Relaxed structures from a DFT study of a free-standing (100) film of 6 cation layers cut from monoclinic (P21/c) ZrO2; with 2 × (O replaced by 2 F) on each face per 28 Å² cell

They can include metastable forms, forms that only their symmetry keeps from distorting, and reference structures, such as a clean host or a free molecule. Many lattices were held, and may come from another functional. Learned potentials proposed many of the starting structures, and made any amorphous part.

A film (8 F, 20 O and 12 Zr atoms), relaxed in r2SCAN+rVV10:
40
Lattice="5.2336 0 0 0 5.2913 0 0 0 29.2" pbc="T T F"
F 4.273 0.955 7.01
F 3.576 3.6 7.01
F 1.562 1.371 7.302
F 1.053 4.017 7.302
Zr 5.122 2.505 8.144
Zr 2.727 5.15 8.144
O 3.653 1.397 9.325
O 4.196 4.043 9.325
O 0.957 1.984 9.752
O 1.658 4.63 9.752
Zr 5.088 0.301 10.674
Zr 2.761 2.946 10.674
O 4.188 1.92 11.785
O 3.662 4.566 11.786
O 1.025 0.476 12.331
O 1.59 3.122 12.331
Zr 0.179 2.129 13.439
Zr 2.437 4.775 13.439
O 3.908 0.715 14.384
O 3.942 3.361 14.384
O 1.325 0.932 14.816
O 1.291 3.578 14.816
Zr 2.795 2.164 15.761
Zr 5.054 4.81 15.761
O 4.208 1.171 16.869
O 3.643 3.816 16.869
O 1.571 2.373 17.414
O 1.045 5.019 17.415
Zr 0.145 1.347 18.526
Zr 2.472 3.992 18.526
O 3.575 2.309 19.448
O 4.275 4.955 19.448
O 1.58 0.251 19.875
O 1.037 2.896 19.875
Zr 2.506 1.789 21.056
Zr 0.111 4.435 21.056
F 3.671 0.277 21.897
F 4.179 2.923 21.898
F 0.96 0.693 22.19
F 1.657 3.339 22.19

A film (8 F, 20 O and 12 Zr atoms), relaxed in r2SCAN+rVV10:
40
Lattice="5.2336 0 0 0 5.2913 0 0 0 29.7" pbc="T T F"
F 3.262 0.705 6.983
F 4.584 3.35 6.983
F 0.708 0.997 7.757
F 1.905 3.643 7.757
Zr 2.473 0.256 8.627
Zr 0.14 2.902 8.627
O 3.916 1.572 9.529
O 3.932 4.218 9.529
O 1.404 1.632 10.026
O 1.211 4.277 10.026
Zr 5.039 0.319 10.92
Zr 2.809 2.965 10.92
O 4.426 2.154 11.935
O 3.423 4.8 11.935
O 0.81 0.273 12.702
O 1.803 2.919 12.701
Zr 0.206 2.1 13.718
Zr 2.409 4.746 13.718
O 3.879 0.751 14.588
O 3.969 3.396 14.587
O 1.352 0.868 15.113
O 1.263 3.514 15.113
Zr 2.823 2.164 15.982
Zr 5.025 4.809 15.983
O 4.42 1.342 17
O 3.429 3.988 17
O 1.808 2.108 17.765
O 0.807 4.753 17.765
Zr 0.193 1.295 18.781
Zr 2.423 3.941 18.781
O 4.021 2.627 19.675
O 3.828 5.273 19.676
O 1.315 0.041 20.172
O 1.3 2.686 20.172
Zr 2.758 1.356 21.074
Zr 5.091 4.002 21.074
F 4.522 0.612 21.946
F 3.328 3.258 21.946
F 1.968 0.906 22.717
F 0.649 3.552 22.717

A film (8 F, 20 O and 12 Zr atoms), relaxed in r2SCAN+rVV10:
40
Lattice="5.2336 0 0 0 5.2913 0 0 0 29.7" pbc="T T F"
F 4.305 4.034 7.013
F 4.073 1.352 7.08
F 1.33 0.982 7.613
O 1.716 3.649 7.852
Zr 2.987 5.147 8.148
Zr 0.127 2.614 8.312
O 3.699 1.34 9.54
O 4.198 4.026 9.519
O 0.999 2.027 10.066
F 1.652 4.737 10.128
Zr 2.792 2.891 10.85
Zr 5.015 0.351 10.908
O 4.154 1.925 12.014
O 3.624 4.571 11.972
O 1.61 3.096 12.549
O 0.977 0.46 12.578
Zr 2.42 4.756 13.645
Zr 0.203 2.123 13.675
O 3.886 0.732 14.568
O 3.957 3.381 14.566
O 1.277 3.544 15.047
O 1.334 0.901 15.057
Zr 5.022 4.814 15.949
Zr 2.823 2.165 15.951
O 4.402 1.335 16.978
O 3.444 3.979 16.978
O 1.787 2.131 17.724
O 0.823 4.776 17.724
Zr 2.421 3.949 18.749
Zr 0.191 1.303 18.75
O 4.018 2.633 19.646
O 3.827 5.279 19.646
O 1.312 0.049 20.141
O 1.299 2.694 20.141
Zr 2.756 1.363 21.044
Zr 5.089 4.009 21.044
F 4.518 0.618 21.918
F 3.327 3.264 21.918
F 1.963 0.917 22.687
F 0.648 3.563 22.687

A film (8 F, 20 O and 12 Zr atoms), relaxed in r2SCAN+rVV10:
40
Lattice="5.2336 0 0 0 5.2913 0 0 0 29.7" pbc="T T F"
F 4.517 2.368 6.997
F 3.31 5.013 6.997
F 1.857 2.126 7.641
F 0.737 4.772 7.642
Zr 2.467 0.314 8.573
Zr 0.128 2.959 8.573
O 3.858 1.59 9.518
O 3.971 4.235 9.518
O 1.222 1.69 9.973
O 1.374 4.336 9.973
Zr 5.038 0.332 10.894
Zr 2.792 2.977 10.894
O 4.367 2.091 11.943
O 3.463 4.736 11.944
O 0.843 0.277 12.655
O 1.752 2.923 12.654
Zr 0.194 2.068 13.699
Zr 2.402 4.714 13.699
O 3.874 0.712 14.576
O 3.955 3.357 14.575
O 1.341 0.835 15.092
O 1.255 3.481 15.092
Zr 2.814 2.127 15.968
Zr 5.016 4.773 15.969
O 4.408 1.305 16.988
O 3.423 3.951 16.988
O 1.795 2.077 17.75
O 0.801 4.722 17.751
Zr 0.184 1.263 18.767
Zr 2.415 3.908 18.767
O 4.012 2.595 19.662
O 3.82 5.24 19.663
O 1.307 0.01 20.158
O 1.292 2.656 20.159
Zr 2.75 1.325 21.061
Zr 5.083 3.971 21.061
F 4.511 0.582 21.934
F 3.323 3.227 21.935
F 1.953 0.883 22.703
F 0.648 3.531 22.703
